Relaxed structures: P41212 SiO2(001) on P42/nmc HfO2(001)

1 cell of SiO2(001) on 2 of HfO2(001), with [010] along [110]; the film is strained by +1.8% and +1.8% in the plane and −0.7% along its normal. The learned potential PET-MAD placed the film on the substrate, for up to three pairs of terminations. DFT then relaxed up to 6 Å on each side of the interface, with the rest of the substrate held and the rest of the film rigid, and the same atoms of each slab alone.

The strained slab of P41212 SiO2(001) alone (22 O and 11 Si atoms), relaxed in r2SCAN+rVV10:
33
Lattice="3.5642 3.5642 0 -3.5642 3.5642 0 0 0 32" pbc="T T F"
O -2.127 3.535 6.849
Si -1.032 4.207 7.645
O 0.461 3.687 7.923
O -1.225 5.5 8.585
Si 1.082 2.797 9.119
O -0.086 1.825 9.662
O 1.584 3.709 10.349
Si -1.04 1.344 10.865
O -1.987 2.566 11.337
O -0.15 0.841 12.116
Si -2.478 3.475 12.578
O -1.25 4.415 13.041
O 0.611 6.116 13.815
Si -0.329 4.888 14.278
O 0.613 3.662 14.741
O -1.252 5.361 15.516
Si 1.087 2.741 15.979
O -0.142 1.804 16.443
O 1.561 3.666 17.215
Si -1.063 1.328 17.68
O -2.005 2.553 18.145
O -0.138 0.855 18.916
Si -2.478 3.475 19.382
O -1.25 4.415 19.846
O 0.597 6.132 20.627
Si -0.347 4.905 21.089
O 0.59 3.695 21.591
O -1.289 5.38 22.308
Si 1.093 2.789 22.822
O -0.161 1.917 23.351
O 1.694 3.692 24.022
Si -0.386 0.656 24.331
O -2.901 3.598 25.22

The interface (14 Hf, 50 O and 11 Si atoms), relaxed in r2SCAN+rVV10:
75
Lattice="3.5642 3.5642 0 -3.5642 3.5642 0 0 0 50.4" pbc="T T F"
O -1.809 3.572 7.041
O 1.755 3.572 7.041
Hf 1.76 1.789 7.986
Hf 1.76 5.354 7.986
O -0.022 1.791 8.919
O -0.022 5.355 8.919
O -1.803 3.571 9.651
O 1.761 3.571 9.651
Hf -0.024 3.565 10.624
Hf 3.541 3.565 10.624
O -0.004 1.783 11.622
O -0.004 5.347 11.622
O -1.78 3.564 12.22
O 1.784 3.564 12.22
Hf -1.782 1.782 13.234
Hf 1.782 1.782 13.234
O 0 1.782 14.272
O 0 5.346 14.272
O -1.782 3.564 14.771
O 1.782 3.564 14.771
Hf 0 0 15.81
Hf 0 3.564 15.81
O 0 1.782 16.848
O 0 5.346 16.848
O -1.782 3.564 17.348
O 1.782 3.564 17.348
Hf -1.782 1.782 18.386
Hf 1.782 1.782 18.386
O -0.01 1.937 19.355
O 0.008 5.186 19.423
O -1.89 3.558 19.914
O 1.902 3.487 20.078
Hf -0.05 3.495 20.854
Hf 0.055 6.955 21.163
O 0.166 1.755 21.967
O 0.419 5.135 22.008
O -1.595 3.545 22.464
O 2.351 3.403 22.991
Hf -1.437 1.8 23.538
Hf -1.646 5.117 23.739
O 0.229 1.98 24.551
O 0.239 5.103 24.702
O -1.847 3.441 25.095
Si 0.602 6.172 25.891
O 2.843 3.436 26.326
O 1.18 5.354 27.165
Si 2.014 4.039 27.591
O 1.019 2.876 28.096
O -0.557 0.886 28.794
Si 0.598 1.892 29.3
O -1.72 4.541 29.763
O 0.083 2.776 30.551
Si -0.825 4.031 31.006
O 0.114 5.259 31.469
O -1.749 3.556 32.242
Si 0.588 6.18 32.706
O 2.926 3.558 33.169
O 1.061 5.257 33.943
Si 2.005 4.032 34.407
O 1.068 2.803 34.87
O -0.635 0.941 35.643
Si 0.591 1.882 36.108
O -1.748 4.505 36.573
O 0.119 2.807 37.344
Si -0.825 4.031 37.81
O 0.114 5.259 38.273
O -1.749 3.563 39.052
Si 0.595 6.172 39.512
O 2.928 3.541 39.983
O 1.089 5.265 40.751
Si 2.033 4.054 41.23
O 1.068 2.859 41.733
O -0.534 0.953 42.418
Si 0.953 1.52 42.607
O -1.478 4.407 43.346

The strained slab of P41212 SiO2(001) alone (22 O and 11 Si atoms), relaxed in r2SCAN+rVV10:
33
Lattice="3.5642 3.5642 0 -3.5642 3.5642 0 0 0 32" pbc="T T F"
O -1.456 3.667 7.107
Si -2.607 2.981 7.806
O 3.036 3.554 7.992
O 1.056 5.196 8.669
Si 2.035 4.015 9.174
O 1.107 2.799 9.671
O -0.639 0.975 10.425
Si 0.599 1.896 10.902
O -1.761 4.491 11.374
O 0.125 2.814 12.142
Si -0.827 4.03 12.609
O 0.112 5.258 13.072
O -1.751 3.556 13.846
Si 0.586 6.18 14.309
O 2.924 3.558 14.772
O 1.059 5.256 15.547
Si 2.003 4.032 16.011
O 1.066 2.803 16.474
O -0.637 0.941 17.247
Si 0.589 1.882 17.711
O -1.75 4.504 18.177
O 0.116 2.807 18.948
Si -0.827 4.03 19.413
O 0.112 5.258 19.877
O -1.752 3.563 20.655
Si 0.593 6.172 21.115
O 2.926 3.54 21.586
O 1.087 5.265 22.354
Si 2.031 4.054 22.833
O 1.066 2.858 23.336
O -0.536 0.953 24.021
Si 0.951 1.52 24.211
O -1.48 4.406 24.949
